Relaxed structures: P63/mmc Ru(0001) on R-3m Sr3P2O8(0001)

4 cells of Ru(0001) on 1 of Sr3P2O8(0001), with [1-210] along [1-210]; the film is strained by −0.7% and −0.7% in the plane and +0.5% along its normal. The learned potential PET-MAD placed the film on the substrate, for up to three pairs of terminations. DFT then relaxed up to 6 Å on each side of the interface, with the rest of the substrate held and the rest of the film rigid, and the same atoms of each slab alone.

The strained slab of P63/mmc Ru(0001) alone (Ru24), relaxed in r2SCAN+rVV10:
24
Lattice="5.3633 0 0 -2.6816 4.6447 0 0 0 24" pbc="T T F"
Ru 1.344 0.873 6.748
Ru 4.026 0.873 6.748
Ru 0.004 3.196 6.748
Ru 2.685 3.196 6.748
Ru 0 0.101 8.791
Ru 2.682 0.101 8.791
Ru -1.341 2.423 8.791
Ru 1.341 2.423 8.791
Ru 1.347 0.872 10.925
Ru 4.029 0.872 10.925
Ru 0.006 3.194 10.925
Ru 2.688 3.194 10.925
Ru 0.002 0.1 13.061
Ru 2.684 0.1 13.061
Ru -1.339 2.422 13.061
Ru 1.343 2.422 13.061
Ru 1.342 0.875 15.219
Ru 4.024 0.875 15.219
Ru 0.001 3.198 15.219
Ru 2.683 3.198 15.219
Ru 0.003 0.101 17.278
Ru 2.685 0.101 17.278
Ru -1.338 2.424 17.278
Ru 1.344 2.424 17.278
